Relaxed crystal structures

YbAlB4 (Pbam), relaxed in PBEsol:
{"group": "Pbam", "cell": {"a": 5.914, "b": 11.454, "c": 3.446}, "sites": [["Yb", "4g", 0.1296, 0.1503, 0], ["Al", "4g", 0.1403, 0.4088, 0], ["B", "4h", 0.0253, 0.6935, 0.5], ["B", "4h", 0.1146, 0.5474, 0.5], ["B", "4h", 0.1322, 0.9689, 0.5], ["B", "4h", 0.2079, 0.812, 0.5]]}

YbAl3(BO3)4 (R32), relaxed in r2SCAN:
{"group": "R32", "cell": {"a": 9.268, "c": 7.198}, "sites": [["Yb", "3a", 0, 0, 0], ["Al", "9d", 0.4443, 0, 0], ["B", "3b", 0, 0, 0.5], ["B", "9e", 0.5565, 0, 0.5], ["O", "9e", 0.1488, 0, 0.5], ["O", "9e", 0.4083, 0, 0.5], ["O", "18f", 0.033, 0.8168, 0.1866]]}
